Relaxed point defects in LaP5 (P21/m)

Each is one defect in a periodic cell, named by the atoms that it adds and removes. Nearby atoms may have rearranged, and its site needn't be the most stable one. Unless it was free, the lattice is the bulk crystal's, which may come from another functional.

One La vacancy (La7P40, charge -3), loosely relaxed in r2SCAN:
47
Lattice="-8.7599 0 -5.5106 2.7388 0 -10.7856 1.3694 -9.6994 -5.3928" pbc="T T T"
P -1.976 -9.377 -18.476
P 0.692 -7.277 -16.731
P -2.693 -8.905 -16.516
P -2.694 -5.644 -16.514
P 2.239 -8.819 -16.398
P -4.122 -7.276 -16.224
P -4.098 -3.984 -16.068
La -6.483 -7.275 -14.361
La -1.436 -7.273 -14.364
P -5.054 -4.533 -14.217
P -5.116 -0.3 -14.215
P 0.048 -4.518 -14.025
P -3.289 -9.458 -13.02
P -3.29 -5.093 -13.02
P 1.819 -9.339 -12.911
P 1.818 -5.219 -12.909
La -1.915 -2.382 -12.776
P -5.71 -7.274 -11.34
P -0.679 -7.279 -11.297
P -4.205 -8.845 -11.173
P -4.204 -5.703 -11.172
P 0.862 -8.869 -11.077
P 0.861 -5.688 -11.075
P -5.467 -0.864 -10.676
P -5.523 -3.979 -10.633
P -0.497 -4.006 -10.589
P -0.488 -0.815 -10.564
P -3.945 -2.438 -10.416
P 1.032 -2.421 -10.415
La -2.802 -7.277 -8.958
P -6.48 -4.538 -8.815
P -6.422 -0.317 -8.824
P -1.383 -4.533 -8.706
P -1.326 -0.33 -8.633
P -4.714 -5.179 -7.688
P 0.363 -9.386 -7.512
P 0.362 -5.165 -7.512
La -3.289 -2.473 -7.386
La 1.751 -2.399 -7.37
P -0.5 -5.735 -5.613
P -1.856 -4.037 -5.173
P -6.896 -0.868 -5.243
P -1.865 -0.85 -5.198
P -5.317 -2.408 -5.018
P -0.335 -2.432 -5.024
P -2.75 -0.321 -3.315
La 0.374 -2.453 -1.978

One P vacancy (La8P39, charge +1), loosely relaxed in r2SCAN:
47
Lattice="-8.7599 0 -5.5106 2.7388 0 -10.7856 1.3694 -9.6994 -5.3928" pbc="T T T"
La -5.029 -7.332 -19.704
P -1.904 -9.406 -18.441
P -2.95 -5.629 -16.938
P -4.348 -7.324 -16.746
P 0.628 -7.205 -16.654
P -2.783 -8.898 -16.549
P 2.126 -8.785 -16.378
P -4.18 -3.915 -16.249
La -1.51 -7.171 -14.407
P -5.169 -4.486 -14.409
La -6.313 -7.264 -14.301
P -5.041 -0.381 -14.188
P 0.107 -4.513 -14.014
P -3.508 -5.122 -13.086
P -3.326 -9.355 -13.013
P 1.829 -9.445 -12.911
P 1.884 -5.169 -12.877
La -6.868 -2.49 -12.775
La -1.924 -2.472 -12.76
P -0.607 -7.272 -11.403
P -5.753 -7.322 -11.278
P -4.204 -8.875 -11.105
P -4.239 -5.746 -11.137
P 0.932 -8.815 -11.046
P 0.921 -5.718 -11.019
P -5.516 -0.902 -10.598
P -0.43 -4.009 -10.53
P -0.549 -0.812 -10.524
P -4.007 -2.507 -10.359
P 1.013 -2.35 -10.255
P -5.423 -4.192 -10.038
La -2.595 -7.332 -8.947
P -6.448 -0.407 -8.736
P -1.297 -4.552 -8.644
P -1.387 -0.193 -8.638
P -4.661 -5.108 -8.025
P 0.38 -9.18 -7.456
P 0.458 -5.207 -7.468
La -3.227 -2.399 -7.377
P -0.5 -5.715 -5.609
P -6.869 -0.906 -5.29
P -1.798 -3.991 -5.148
P -1.737 -0.838 -5.15
P -5.329 -2.455 -5.036
P -0.234 -2.445 -5.03
P -2.623 -0.42 -3.226
La 0.066 -2.243 -1.99

One P vacancy (La8P39, charge -1), loosely relaxed in r2SCAN:
47
Lattice="-8.7599 0 -5.5106 2.7388 0 -10.7856 1.3694 -9.6994 -5.3928" pbc="T T T"
La -5.079 -7.224 -19.819
P -1.81 -9.307 -18.142
P -4.43 -7.254 -16.767
P 0.802 -7.231 -16.568
P 2.287 -8.865 -16.535
P -2.867 -5.741 -16.445
P -2.873 -8.776 -16.333
P -4.124 -3.996 -15.949
P -0.04 -4.437 -14.251
La -1.217 -7.25 -14.227
P -4.892 -4.449 -13.979
P -4.915 -0.318 -13.936
P 1.722 -9.415 -13.068
P 1.734 -5.069 -13.088
P -3.173 -5.294 -12.869
La -2.102 -2.448 -12.908
P -3.24 -9.257 -12.784
La -6.822 -2.4 -12.621
P -5.788 -7.271 -11.375
P -0.553 -7.23 -11.191
P 0.944 -5.6 -11.154
P 0.922 -8.873 -11.131
P -4.17 -5.809 -11.02
P -4.224 -8.766 -10.946
P -0.402 -3.901 -10.671
P -0.406 -0.887 -10.672
P -4.99 -3.876 -10.521
P -5.316 -0.867 -10.312
P 1.152 -2.391 -10.247
La 2.247 -7.186 -8.905
P -1.421 -4.442 -8.859
P -1.417 -0.358 -8.856
La -2.567 -7.276 -8.817
P -6.225 -4.382 -8.785
P -6.376 -0.134 -8.577
La -3.726 -2.409 -7.91
P 0.322 -9.385 -7.698
P 0.348 -5.046 -7.659
P -4.639 -5.256 -7.517
La -8.246 -2.362 -7.37
P -0.45 -5.595 -5.733
P -1.818 -3.899 -5.323
P -1.816 -0.872 -5.326
P -5.323 -2.401 -5.188
P -6.872 -0.805 -5.105
P -0.273 -2.384 -4.896
P -2.804 -0.38 -3.463

One P vacancy (La8P39, charge -3), loosely relaxed in r2SCAN:
47
Lattice="-8.7599 0 -5.5106 2.7388 0 -10.7856 1.3694 -9.6994 -5.3928" pbc="T T T"
La -4.855 -7.025 -19.744
P -1.869 -9.314 -18.25
P -4.444 -7.252 -16.668
P 0.759 -7.27 -16.667
P 2.304 -8.839 -16.455
P -2.85 -8.762 -16.407
P -2.839 -5.805 -16.309
P -4.13 -4.056 -15.94
La -6.495 -7.245 -14.368
P -0.106 -4.463 -14.273
La -1.173 -7.29 -14.209
P -4.996 -0.25 -14.052
P -4.904 -4.54 -13.987
P 1.657 -5.125 -13.105
P 1.735 -9.407 -13.031
P -3.162 -5.344 -12.921
P -3.197 -9.371 -12.846
La -2.107 -2.449 -12.823
La -6.771 -2.417 -12.651
P -5.676 -7.219 -11.366
P 0.944 -8.91 -11.081
P -0.558 -7.283 -11.136
P 0.917 -5.641 -11.144
P -4.227 -8.821 -11.048
P -4.116 -5.691 -11.031
P -4.403 -2.622 -10.838
P -0.43 -3.938 -10.634
P -0.396 -0.882 -10.618
P -5.488 -0.792 -10.572
P 1.142 -2.437 -10.248
La -2.748 -7.269 -8.919
P -1.424 -4.511 -8.823
P -1.409 -0.415 -8.791
P -6.37 -4.353 -8.557
P -6.321 -0.295 -8.637
La -3.871 -2.599 -7.927
P 0.393 -9.407 -7.585
P 0.352 -5.077 -7.624
P -4.825 -5.408 -7.537
La -8.262 -2.491 -7.366
P -0.496 -5.644 -5.72
P -1.851 -3.928 -5.331
P -1.822 -0.877 -5.243
P -6.901 -0.845 -5.168
P -5.354 -2.439 -5.11
P -0.296 -2.427 -4.897
P -2.749 -0.331 -3.368

One P vacancy (La8P39, charge -2, atomic moments summing to 0.5 μB), loosely relaxed in r2SCAN:
47
Lattice="-8.7599 0 -5.5106 2.7388 0 -10.7856 1.3694 -9.6994 -5.3928" pbc="T T T"
La -4.866 -7.022 -19.74
P -1.853 -9.308 -18.227
P -4.415 -7.305 -16.666
P 0.763 -7.275 -16.625
P 2.314 -8.842 -16.468
P -2.823 -8.805 -16.368
P -2.841 -5.816 -16.318
P -4.148 -4.073 -15.931
P -0.124 -4.46 -14.3
La -1.129 -7.296 -14.171
P -4.91 -4.575 -13.974
P -4.981 -0.244 -14.018
P 1.717 -9.402 -13.062
P 1.636 -5.124 -13.129
P -3.153 -5.288 -12.879
P -3.2 -9.326 -12.832
La -2.084 -2.419 -12.84
La -6.799 -2.426 -12.654
P -5.712 -7.181 -11.41
P 0.912 -5.633 -11.16
P 0.93 -8.922 -11.111
P -0.56 -7.28 -11.109
P -4.226 -8.763 -11.03
P -4.118 -5.697 -11.026
P -4.379 -2.705 -10.837
P -0.422 -3.922 -10.649
P -0.379 -0.884 -10.64
P -5.491 -0.856 -10.533
P 1.158 -2.43 -10.246
La 2.23 -7.268 -8.902
La -2.659 -7.257 -8.842
P -1.435 -4.474 -8.843
P -1.414 -0.421 -8.824
P -6.366 -4.346 -8.569
P -6.312 -0.314 -8.608
La -3.844 -2.562 -7.879
P 0.329 -5.091 -7.651
P 0.373 -9.404 -7.616
P -4.831 -5.41 -7.552
La -8.27 -2.483 -7.365
P -0.497 -5.639 -5.728
P -1.854 -3.926 -5.349
P -1.83 -0.894 -5.272
P -6.911 -0.806 -5.152
P -5.391 -2.427 -5.104
P -0.297 -2.431 -4.904
P -2.762 -0.343 -3.4

One interstitial La atom (La9P40, charge +3), loosely relaxed in r2SCAN:
49
Lattice="-8.7599 0 -5.5106 2.7388 0 -10.7856 1.3694 -9.6994 -5.3928" pbc="T T T"
La -4.464 -7.309 -19.73
P -2.053 -9.289 -18.569
P -4.484 -7.306 -16.739
P -2.892 -8.846 -16.633
P -2.887 -5.77 -16.633
P 2.355 -8.832 -16.377
P -4.143 -4.033 -16.111
P -2.563 -2.564 -15.726
P -5.085 -0.493 -14.306
La 0.358 -7.317 -14.234
P -5.075 -4.677 -14.238
La -3.27 -7.302 -14.068
P 0.22 -4.378 -13.91
P -3.264 -4.715 -13.009
P 1.934 -9.312 -12.829
P 1.925 -5.298 -12.835
La -1.785 -2.211 -12.705
P -5.33 -7.309 -11.608
P -0.873 -7.308 -11.545
P -4.022 -9.083 -11.176
P -4.025 -5.529 -11.179
P 0.705 -8.831 -11.113
P 0.713 -5.791 -11.114
P -5.458 -3.904 -10.737
P -5.517 -0.885 -10.722
P -0.479 -4.016 -10.555
P 1.138 -2.515 -10.479
P -0.323 -0.865 -10.487
P -3.936 -2.35 -10.335
La -2.816 -7.301 -9.096
P -6.456 -4.429 -8.923
La 1.945 -7.315 -8.837
P -6.437 -0.242 -8.842
P -1.196 -4.702 -8.625
P -1.124 -0.561 -8.516
P -4.793 -5.323 -7.786
P -4.625 -0.198 -7.612
La 1.705 -2.413 -7.463
P 0.551 -9.497 -7.39
P 0.569 -5.138 -7.362
La -3.152 -2.71 -7.324
P -1.849 -7.317 -6.271
P -0.397 -5.795 -5.578
P -6.825 -1.009 -5.335
P -1.865 -0.903 -5.169
P -1.712 -4.066 -5.093
P -0.256 -2.411 -5.08
P -2.594 -0.216 -3.245
La 0.362 -2.505 -2.063

One interstitial La atom (La9P40, charge +2, atomic moments summing to 0.4 μB), loosely relaxed in r2SCAN:
49
Lattice="-8.7599 0 -5.5106 2.7388 0 -10.7856 1.3694 -9.6994 -5.3928" pbc="T T T"
La -4.538 -7.307 -19.747
P -2.041 -9.3 -18.549
P -4.48 -7.309 -16.734
P -2.889 -8.851 -16.618
P -2.888 -5.767 -16.618
P 2.372 -8.827 -16.382
P -4.147 -4.024 -16.115
P -2.565 -2.559 -15.715
P -5.08 -0.473 -14.309
La 0.276 -7.315 -14.206
P -5.089 -4.638 -14.246
La -3.28 -7.307 -14.041
P 0.255 -4.347 -13.908
P -3.262 -4.7 -13.028
P 1.923 -9.288 -12.828
P 1.919 -5.327 -12.829
La -1.769 -2.216 -12.699
P -5.329 -7.309 -11.596
P -0.897 -7.309 -11.498
P -4.008 -9.082 -11.189
P -4.005 -5.534 -11.192
P 0.708 -8.801 -11.11
P 0.712 -5.821 -11.108
P -5.45 -3.913 -10.737
P -5.516 -0.898 -10.723
P -0.488 -4.021 -10.559
P 1.138 -2.528 -10.488
P -0.309 -0.868 -10.486
P -3.931 -2.357 -10.326
La -2.82 -7.308 -9.088
La 1.992 -7.31 -8.863
P -6.447 -4.445 -8.922
P -6.453 -0.283 -8.852
P -1.22 -4.682 -8.634
P -1.102 -0.586 -8.514
P -4.781 -5.317 -7.765
P -4.628 -0.215 -7.631
La 1.698 -2.397 -7.473
P 0.552 -9.488 -7.411
P 0.557 -5.137 -7.403
La -3.146 -2.706 -7.309
P -1.834 -7.314 -6.253
P -0.373 -5.795 -5.594
P -6.823 -1.003 -5.339
P -1.866 -0.898 -5.168
P -1.69 -4.059 -5.094
P -0.246 -2.395 -5.094
P -2.599 -0.233 -3.244
La 0.339 -2.524 -2.079

One interstitial P atom (La8P41, charge +1), loosely relaxed in r2SCAN:
49
Lattice="-8.7599 0 -5.5106 2.7388 0 -10.7856 1.3694 -9.6994 -5.3928" pbc="T T T"
La -4.597 -7.291 -19.735
P -2.049 -9.418 -18.583
P -4.356 -7.299 -16.655
P -2.85 -8.911 -16.648
P -2.852 -5.681 -16.647
P 2.266 -8.783 -16.359
P -4.143 -3.957 -16.158
La -1.475 -7.292 -14.44
P -5.122 -0.451 -14.387
La -6.331 -7.296 -14.289
P -5.13 -4.487 -14.321
P 0.128 -4.507 -13.942
P 1.342 -7.296 -13.699
P -3.334 -9.483 -13.194
P -3.333 -5.109 -13.199
P 1.739 -9.22 -12.671
P 1.745 -5.375 -12.669
La -1.862 -2.411 -12.725
P -4.093 -8.95 -11.253
P -5.548 -7.295 -11.349
P -0.89 -7.293 -11.337
P -4.089 -5.641 -11.258
P 0.635 -8.782 -10.833
P 0.636 -5.806 -10.831
P -5.448 -3.943 -10.815
P -5.508 -0.934 -10.762
P -0.561 -4.015 -10.464
P 1.046 -2.488 -10.482
P -0.401 -0.816 -10.484
P -3.921 -2.414 -10.387
La -2.831 -7.296 -8.991
P -6.488 -4.43 -9
P -6.497 -0.407 -8.926
P -1.308 -4.564 -8.516
P -1.252 -0.384 -8.549
P -4.794 -5.179 -7.799
La 1.662 -2.427 -7.493
P 0.477 -9.368 -7.411
P 0.479 -5.218 -7.417
La -3.243 -2.487 -7.326
P -2.039 -7.293 -6.047
P -0.466 -5.806 -5.579
P -6.823 -0.944 -5.417
P -1.759 -4.072 -5.091
P -0.317 -2.393 -5.096
P -1.929 -0.874 -5.07
P -5.298 -2.476 -4.993
P -2.677 -0.323 -3.122
La 0.288 -2.458 -2.097

One interstitial P atom (La8P41, charge +3), loosely relaxed in r2SCAN:
49
Lattice="-8.7599 0 -5.5106 2.7388 0 -10.7856 1.3694 -9.6994 -5.3928" pbc="T T T"
La -5.106 -7.305 -19.847
P -1.819 -9.288 -18.119
P -4.424 -7.25 -16.793
P 2.295 -8.946 -16.594
P 0.825 -7.299 -16.587
P -2.818 -5.803 -16.372
P -2.913 -8.783 -16.341
P -4.067 -4.066 -15.85
La -6.472 -7.247 -14.459
P -0.068 -4.511 -14.39
La -1.244 -7.352 -14.178
P -4.887 -4.551 -13.931
P -4.887 -0.299 -13.931
P 1.72 -9.474 -13.162
P 1.69 -5.115 -13.182
La -2.295 -2.427 -12.902
P -3.18 -9.292 -12.799
La -6.809 -2.425 -12.752
P -3.187 -5.265 -12.731
P -5.796 -7.3 -11.399
P 0.974 -8.875 -11.228
P -0.552 -7.259 -11.192
P 0.918 -5.61 -11.199
P -4.189 -8.748 -10.981
P -4.283 -5.766 -10.953
P -0.392 -3.891 -10.73
P -0.388 -0.964 -10.736
P -4.176 -2.423 -10.604
P -5.634 -4.074 -10.5
P -5.635 -0.774 -10.498
P 1.177 -2.429 -10.213
P -1.423 -4.453 -8.927
P -1.425 -0.404 -8.935
La -2.625 -7.2 -8.785
P -6.319 -4.582 -8.523
P -6.319 -0.269 -8.521
P 0.331 -9.443 -7.792
P 0.355 -5.078 -7.763
La -3.508 -2.426 -7.665
P -4.551 -5.256 -7.405
La -8.053 -2.427 -7.184
P -0.393 -5.677 -5.83
P -1.822 -4.037 -5.489
P -1.821 -0.815 -5.49
P -5.313 -2.424 -5.151
P -6.807 -0.785 -5.065
P -0.554 -2.426 -4.596
P -2.802 -0.336 -3.606
P -1.999 -2.424 -2.864

One interstitial P atom (La8P41, charge -1), loosely relaxed in r2SCAN:
49
Lattice="-8.7599 0 -5.5106 2.7388 0 -10.7856 1.3694 -9.6994 -5.3928" pbc="T T T"
La -4.868 -7.311 -19.64
P -1.904 -9.455 -18.504
P 0.714 -7.276 -16.702
P -2.746 -8.918 -16.586
P -4.258 -7.32 -16.62
P -2.819 -5.641 -16.619
P 2.299 -8.784 -16.376
P -4.392 -4.099 -16.239
La -1.42 -7.251 -14.371
La -6.228 -7.238 -14.248
P -5.055 -4.424 -14.229
P -5.058 -0.426 -14.233
P 0.12 -4.55 -13.942
P -3.391 -9.407 -13.176
P -3.272 -5.1 -13.11
P 1.89 -5.295 -12.85
P 1.91 -9.306 -12.748
La -1.761 -2.427 -12.595
P -0.656 -7.281 -11.309
P -4.187 -8.912 -11.229
P -5.624 -7.232 -11.223
P -4.112 -5.634 -11.191
P 0.929 -5.772 -10.983
P 0.929 -8.765 -10.908
P -5.473 -0.914 -10.751
P -5.472 -3.94 -10.749
P -0.395 -4.071 -10.468
P 1.096 -2.427 -10.45
P -0.394 -0.785 -10.468
P -3.942 -2.425 -10.323
La -2.792 -7.301 -8.979
P -6.509 -4.512 -8.957
P -6.513 -0.343 -8.961
P -1.202 -4.586 -8.542
P -1.2 -0.266 -8.542
P -4.756 -5.144 -7.777
P 0.524 -9.263 -7.456
P 0.538 -5.249 -7.359
La 1.653 -2.429 -7.43
La -3.063 -2.425 -7.288
P -5.768 -2.426 -5.826
P -0.444 -5.788 -5.518
P -7.132 -0.753 -5.457
P -1.849 -4.105 -5.136
P -0.38 -2.427 -5.148
P -1.845 -0.747 -5.136
P -4.107 -2.416 -4.591
P -2.619 -0.3 -3.159
La 0.192 -2.432 -2.162

One interstitial P atom (La8P41, charge -3), loosely relaxed in r2SCAN:
49
Lattice="-8.7599 0 -5.5106 2.7388 0 -10.7856 1.3694 -9.6994 -5.3928" pbc="T T T"
La -5.068 -7.388 -19.787
P -1.893 -9.451 -18.241
P -4.465 -7.432 -16.693
P -2.957 -5.845 -16.532
P -2.839 -8.881 -16.391
P -4.238 -4.128 -15.957
P 1.55 -8.615 -15.791
P -2.669 -2.6 -15.712
La -0.924 -7.321 -14.413
P -5.076 -4.671 -14.055
P -4.986 -0.375 -14.099
P 0.275 -4.317 -13.852
P -3.222 -5.221 -12.998
P -3.128 -9.517 -12.901
P 1.741 -9.312 -12.871
P 1.883 -5.358 -12.776
La -1.861 -2.482 -12.708
P -5.588 -7.379 -11.306
P -0.732 -7.252 -11.196
P -4.105 -5.757 -11.112
P -4.067 -8.963 -11.049
P 0.809 -8.799 -11.005
P 0.878 -5.784 -10.925
P -5.518 -4.058 -10.697
P -0.384 -4.001 -10.527
P -5.497 -0.918 -10.487
P -0.447 -0.965 -10.414
P -3.983 -2.513 -10.311
P 1.182 -2.478 -10.263
P -6.644 -4.606 -8.954
La -2.799 -7.299 -8.766
P -1.367 -4.574 -8.706
La 1.983 -7.397 -8.632
P -6.34 -0.387 -8.572
P -1.321 -0.659 -8.46
P -4.923 -5.264 -7.706
P 0.408 -4.919 -7.463
La 1.807 -2.322 -7.273
La -3.292 -2.732 -7.246
P -0.46 -8.012 -6.944
P -2.713 -6.012 -6.082
P -0.577 -5.582 -5.637
P -1.774 -0.923 -5.368
P -6.84 -0.94 -5.189
P -1.562 -3.754 -4.947
P -0.044 -2.156 -4.822
P -2.865 -0.506 -3.57
P -1.074 -0.11 -2.439
La 0.389 -2.563 -1.881

One interstitial P atom (La8P41, charge -2, atomic moments summing to 0.5 μB), loosely relaxed in r2SCAN:
49
Lattice="-8.7599 0 -5.5106 2.7388 0 -10.7856 1.3694 -9.6994 -5.3928" pbc="T T T"
La -5.047 -7.403 -19.767
P -1.885 -9.43 -18.224
P -4.463 -7.424 -16.695
P -2.955 -5.837 -16.522
P -2.84 -8.88 -16.374
P -4.217 -4.115 -15.962
P 1.54 -8.602 -15.808
P -2.644 -2.591 -15.712
La -0.949 -7.275 -14.403
P -5.076 -4.655 -14.073
P -4.97 -0.392 -14.069
P 0.274 -4.287 -13.846
P -3.24 -5.24 -13.003
P -3.134 -9.509 -12.896
P 1.722 -9.351 -12.894
P 1.863 -5.375 -12.79
La -1.907 -2.475 -12.698
P -5.618 -7.399 -11.296
P -0.748 -7.248 -11.204
P -4.143 -5.765 -11.125
P -4.079 -8.972 -11.045
P 0.795 -8.803 -11.041
P 0.866 -5.78 -10.932
P -5.535 -4.07 -10.691
P -0.373 -3.993 -10.514
P -5.498 -0.918 -10.49
P -0.451 -0.96 -10.433
P -3.994 -2.526 -10.316
P 1.181 -2.457 -10.249
P -6.651 -4.61 -8.94
La -2.861 -7.252 -8.793
La 2.176 -7.415 -8.736
P -1.326 -4.577 -8.674
P -6.332 -0.417 -8.566
P -1.374 -0.602 -8.511
P -4.932 -5.264 -7.698
P 0.444 -4.994 -7.451
La -3.298 -2.724 -7.253
La 1.829 -2.35 -7.264
P -0.545 -8.026 -6.986
P -2.705 -5.996 -6.087
P -0.568 -5.602 -5.619
P -1.777 -0.919 -5.357
P -6.838 -0.949 -5.171
P -1.571 -3.769 -4.953
P -0.053 -2.159 -4.834
P -2.797 -0.452 -3.518
P -1.017 -0.098 -2.373
La 0.382 -2.591 -1.875

La in place of one P atom (La9P39, charge +2), loosely relaxed in r2SCAN:
48
Lattice="-8.7599 0 -5.5106 2.7388 0 -10.7856 1.3694 -9.6994 -5.3928" pbc="T T T"
La -4.849 -7.217 -19.639
P -2.089 -9.37 -18.462
P -4.427 -7.268 -16.651
P -2.866 -8.807 -16.517
P 2.341 -8.809 -16.416
P -2.862 -5.804 -16.218
P -4.166 -4.03 -15.916
P -2.665 -2.448 -15.737
La -6.282 -7.381 -14.25
La -1.045 -7.265 -14.17
P 0.042 -4.422 -14.181
P -5.182 -0.397 -14.226
P -5.012 -4.579 -14
P -3.307 -9.234 -13.012
P 1.601 -9.023 -13.037
P -3.24 -5.313 -12.982
P 1.674 -5.261 -12.955
La -1.864 -2.372 -12.808
P -5.612 -7.228 -11.222
P -4.2 -8.906 -11.064
P -0.737 -7.307 -11.121
La -5.949 -3.855 -11.079
P 0.849 -8.809 -11.012
P -3.928 -5.827 -11.013
P 0.797 -5.726 -11.011
P 0.819 -2.436 -10.92
P -0.542 -0.7 -10.684
P -0.622 -4.076 -10.598
P -5.325 -0.943 -10.617
P -3.648 -2.299 -10.424
La -2.745 -7.357 -8.807
P -6.271 -0.542 -8.707
P -1.384 -0.426 -8.697
P -1.259 -4.401 -8.557
P -6.3 -4.474 -8.393
La 0.987 -2.102 -8.067
P 0.473 -9.411 -7.514
P 0.527 -5.14 -7.503
La -3.589 -2.497 -7.492
P -4.673 -5.357 -7.366
P -1.899 -7.219 -5.868
P -0.398 -5.646 -5.611
P -1.737 -3.936 -5.267
P -6.942 -0.918 -5.284
P -1.765 -0.887 -5.228
P -0.16 -2.408 -5.054
P -2.634 -0.36 -3.318
La 0.409 -2.529 -1.98

La in place of one P atom (La9P39, charge +4), loosely relaxed in r2SCAN:
48
Lattice="-8.7599 0 -5.5106 2.7388 0 -10.7856 1.3694 -9.6994 -5.3928" pbc="T T T"
P -2.32 -8.693 -18.495
P 0.586 -7.276 -16.643
P 2.094 -8.888 -16.542
La -4.608 -7.279 -16.475
P -2.279 -9.144 -16.413
P -2.284 -5.414 -16.413
P -4.099 -4.12 -16.064
La 3.673 -7.271 -14.581
P -4.973 -9.66 -14.235
P -4.971 -4.888 -14.235
La -1.139 -7.275 -14.121
P -5.041 -0.325 -14.113
P 0.098 -4.466 -13.982
P -3.186 -9.382 -12.977
P -3.185 -5.168 -12.978
P 1.896 -9.348 -12.909
P 1.893 -5.202 -12.91
La -1.998 -2.359 -12.784
P -5.6 -7.273 -11.4
P -4.102 -8.839 -11.107
P -0.517 -7.277 -11.088
P -4.096 -5.711 -11.107
P 0.983 -8.863 -11.027
P 0.981 -5.687 -11.027
P -0.389 -3.947 -10.676
P -5.471 -0.732 -10.671
P -5.495 -4.065 -10.64
P -0.448 -0.924 -10.497
P -4.071 -2.401 -10.409
P 1.156 -2.423 -10.314
La -2.587 -7.274 -8.908
P -1.549 -4.431 -8.927
P -6.401 -4.519 -8.721
P -1.271 -0.378 -8.591
La 1.711 -7.274 -8.537
P -5.061 -5.862 -7.712
P 0.116 -9.554 -7.631
P 0.117 -4.996 -7.63
La -3.37 -2.49 -7.389
La 1.815 -2.435 -7.315
P -0.649 -5.661 -5.757
P -1.756 -0.904 -5.285
P -6.87 -0.784 -5.246
P -1.819 -3.923 -5.104
P -5.443 -2.443 -5.014
P -0.212 -2.428 -4.92
P -2.917 -0.42 -3.536
La 0.447 -2.415 -1.927

La in place of one P atom (La9P39, charge -2), loosely relaxed in r2SCAN:
48
Lattice="-8.7599 0 -5.5106 2.7388 0 -10.7856 1.3694 -9.6994 -5.3928" pbc="T T T"
P -1.815 -9.389 -18.402
La -4.827 -7.322 -16.637
P 0.63 -7.27 -16.635
P 2.138 -8.893 -16.506
P -2.487 -8.969 -16.38
P -2.535 -5.601 -16.403
P -4.034 -4.046 -16.068
La 3.573 -7.278 -14.628
P -5.014 -4.763 -14.268
La -1.233 -7.276 -14.202
P -5.047 -0.211 -14.118
P 0.104 -4.461 -13.961
P -3.228 -9.359 -12.993
P -3.235 -5.191 -13.01
P 1.914 -9.278 -12.885
P 1.919 -5.25 -12.873
La -1.929 -2.427 -12.804
P -5.662 -7.28 -11.387
P -4.155 -8.837 -11.125
P -0.592 -7.27 -11.146
P -4.157 -5.711 -11.139
P 0.97 -8.815 -10.976
P 0.976 -5.725 -10.972
P -0.427 -3.963 -10.674
P -5.381 -0.806 -10.663
P -5.57 -4.064 -10.644
P -0.517 -0.934 -10.507
P -4.015 -2.538 -10.408
P 1.116 -2.423 -10.344
La -2.71 -7.27 -8.908
P -1.495 -4.443 -8.876
P -6.37 -0.092 -8.865
P -6.423 -4.63 -8.746
La 1.747 -7.271 -8.591
P -1.271 -0.407 -8.568
P 0.206 -9.515 -7.593
P -4.569 -5.164 -7.624
P 0.206 -5.016 -7.592
La -3.301 -2.428 -7.409
La 1.81 -2.368 -7.34
P -0.595 -5.646 -5.72
P -1.804 -0.882 -5.278
P -6.937 -0.789 -5.234
P -1.887 -3.915 -5.111
P -0.258 -2.415 -4.95
P -5.391 -2.326 -5.01
P -2.865 -0.4 -3.475
La 0.448 -2.466 -1.945

La in place of one P atom (La9P39, charge +3, atomic moments summing to 0.4 μB), loosely relaxed in r2SCAN:
48
Lattice="-8.7599 0 -5.5106 2.7388 0 -10.7856 1.3694 -9.6994 -5.3928" pbc="T T T"
La -5.044 -7.273 -19.941
P -2.269 -8.763 -18.48
P 0.683 -7.275 -16.678
P 2.168 -8.898 -16.46
P -2.162 -9.259 -16.401
P -2.163 -5.294 -16.4
La -4.297 -7.277 -16.252
P -4.101 -4.112 -16.061
P -4.999 -4.832 -14.221
La -0.918 -7.275 -14.084
P 0.005 -4.358 -14.055
P -5.007 -0.377 -14.079
P -3.201 -9.368 -12.994
P 1.752 -9.303 -13.034
P -3.201 -5.183 -12.995
P 1.755 -5.244 -13.033
La -2.071 -2.29 -12.794
P -5.661 -7.275 -11.444
P 0.935 -8.877 -11.095
P -4.156 -8.833 -11.135
P -4.155 -5.718 -11.136
P 0.937 -5.674 -11.095
P -0.554 -7.276 -11.043
P -5.552 -4.064 -10.665
P -0.432 -3.954 -10.663
P -5.47 -0.738 -10.669
P -0.449 -0.941 -10.552
P -4.096 -2.43 -10.44
P 1.138 -2.449 -10.321
La -2.638 -7.274 -8.936
P -1.498 -4.461 -8.853
P -6.367 -0.022 -8.827
P -6.364 -4.46 -8.683
P -1.368 -0.494 -8.662
La 1.68 -7.276 -8.632
P -5.004 -5.784 -7.695
P 0.198 -9.565 -7.562
P 0.199 -4.986 -7.564
La -3.45 -2.566 -7.403
La 1.755 -2.387 -7.325
P -0.57 -5.651 -5.677
P -1.804 -0.897 -5.272
P -6.923 -0.785 -5.27
P -1.817 -3.909 -5.161
P -5.469 -2.415 -5.042
P -0.232 -2.399 -4.929
P -2.867 -0.389 -3.459
La 0.387 -2.462 -1.931

La in place of one P atom (La9P39, charge +1, atomic moments summing to 0.5 μB), loosely relaxed in r2SCAN:
48
Lattice="-8.7599 0 -5.5106 2.7388 0 -10.7856 1.3694 -9.6994 -5.3928" pbc="T T T"
La -4.886 -7.198 -19.656
P -2.061 -9.372 -18.443
P 0.831 -7.24 -16.652
P -4.428 -7.288 -16.646
P -2.848 -8.809 -16.509
P 2.351 -8.818 -16.434
P -2.865 -5.812 -16.213
P -4.179 -4.05 -15.91
P -2.691 -2.446 -15.756
La -6.347 -7.374 -14.286
La -1.091 -7.297 -14.169
P 0.008 -4.476 -14.201
P -5.185 -0.373 -14.187
P -5.035 -4.589 -14.003
P 1.599 -9.037 -13.049
P -3.236 -5.261 -12.978
P 1.691 -5.202 -12.964
P -3.249 -9.295 -12.924
La -1.85 -2.376 -12.811
P -5.636 -7.227 -11.248
P -0.712 -7.291 -11.114
La -5.955 -3.837 -11.068
P -4.21 -8.893 -11.045
P 0.845 -8.828 -11.032
P -3.952 -5.815 -11.031
P 0.831 -5.713 -11.036
P 0.86 -2.441 -10.942
P -0.52 -0.719 -10.696
P -0.591 -4.068 -10.607
P -5.313 -0.929 -10.589
P -3.643 -2.299 -10.435
La -2.768 -7.331 -8.824
P -6.263 -0.463 -8.706
P -1.38 -0.442 -8.721
P -1.247 -4.389 -8.575
P -6.257 -4.521 -8.417
La 0.974 -2.112 -8.071
P 0.468 -9.439 -7.531
P 0.52 -5.147 -7.497
La -8.24 -2.524 -7.453
La -3.612 -2.515 -7.51
P -4.627 -5.344 -7.31
P -0.419 -5.651 -5.615
P -1.765 -3.943 -5.265
P -6.963 -0.89 -5.246
P -1.785 -0.893 -5.229
P -0.188 -2.417 -5.014
P -2.658 -0.328 -3.334
